Relaxed surfaces of NbCuSi (Pnma)

Miller indices refer to the conventional cell with roughly a = 6.2 Å, b = 3.7 Å, c = 7.3 Å. A slab's termination, or an adsorbate's site, needn't be the most stable one. Unless it was free, the lattice is the bulk crystal's, which may come from another functional.

A (112) slab (16 Cu, 16 Nb and 16 Si atoms), relaxed in RPBE:
48
Lattice="7.3458 0 0 3.7561 9.7672 0 0 0 23.3202" pbc="T T F"
Si 6.461 7.242 7.427
Si 2.007 4.878 7.469
Cu 7.887 9.12 7.508
Cu 1.399 2.568 7.834
Cu 4.117 3.729 8.033
Nb 4.035 6.527 8.003
Nb 6.053 1.663 8.108
Si 3.447 1.468 8.33
Nb 6.802 4.617 8.288
Si 10.088 8.823 8.369
Nb 5.247 9.438 8.421
Cu 8.626 6.867 8.582
Cu 6.159 7.122 9.84
Si 7.598 2.698 9.919
Si 4.794 5.125 9.956
Nb 2.222 4.529 10.173
Nb 7.998 9.337 10.279
Cu 6.963 0.425 10.391
Cu 2.322 1.652 10.512
Nb 4.984 2.526 10.53
Nb 3.39 7.358 10.643
Si 8.202 6.694 10.978
Si 5.464 9.122 10.998
Cu 6.888 4.693 11.092
Cu 4.214 5.074 12.228
Si 5.638 0.646 12.322
Si 2.9 3.073 12.342
Nb 7.711 2.409 12.677
Nb 6.117 7.241 12.79
Cu 8.78 8.116 12.808
Cu 4.139 9.343 12.929
Nb 3.104 0.43 13.041
Nb 8.88 5.238 13.148
Si 6.308 4.642 13.364
Si 3.504 7.069 13.401
Cu 4.943 2.646 13.48
Cu 2.476 2.901 14.738
Nb 5.854 0.33 14.899
Si 1.014 0.944 14.951
Nb 4.3 5.15 15.032
Si 7.655 8.299 14.99
Nb 5.049 8.104 15.212
Nb 7.067 3.24 15.317
Cu 6.985 6.038 15.287
Cu 9.702 7.2 15.486
Cu 3.215 0.647 15.812
Si 4.641 2.525 15.893
Si 9.095 4.89 15.851

A (112) slab with O added as an adsorbate (16 Cu, 16 Nb, 1 O and 16 Si atoms), relaxed in RPBE with the first 24 atoms held:
49
Lattice="7.3458 0 0 -3.5896 9.7672 0 0 0 23.3202" pbc="T T F"
Si 2.007 4.878 6.219
Si -0.885 7.242 6.177
Cu 0.541 9.12 6.258
Cu 1.399 2.568 6.584
Cu 4.117 3.729 6.783
Nb 4.035 6.527 6.753
Nb 6.053 1.663 6.858
Nb -0.544 4.617 7.038
Si 3.447 1.468 7.08
Si 2.742 8.823 7.119
Nb -2.098 9.438 7.171
Cu 1.28 6.867 7.332
Cu -1.187 7.122 8.59
Si 0.252 2.698 8.669
Si 4.794 5.125 8.706
Nb 2.222 4.529 8.923
Nb 0.652 9.337 9.029
Cu 6.963 0.425 9.141
Cu 2.322 1.652 9.262
Nb 4.984 2.526 9.28
Nb 3.39 7.358 9.393
Si 0.856 6.694 9.728
Si -1.882 9.122 9.748
Cu -0.457 4.693 9.842
Cu 4.209 5.078 11
Si 5.653 0.645 11.07
Si 2.894 3.078 11.087
Nb 0.361 2.407 11.43
Nb -1.216 7.239 11.508
Cu 1.469 8.117 11.531
Cu -3.186 9.335 11.696
Nb 3.112 0.438 11.766
Nb 1.514 5.241 11.908
Si -1.058 4.631 12.122
Cu 4.933 2.635 12.234
Si 3.531 7.059 12.162
Cu 2.488 2.881 13.479
Nb 5.877 0.323 13.639
Si 0.291 8.342 13.632
Si 1.028 0.945 13.725
Nb 4.314 5.147 13.897
Nb -0.27 3.176 14.045
Cu -0.253 6.049 13.987
Nb -2.303 8.073 14.042
Cu 2.227 7.168 14.144
Cu 3.219 0.628 14.552
Si 1.757 4.812 14.644
Si 4.643 2.498 14.654
O -2.242 6.436 15.156
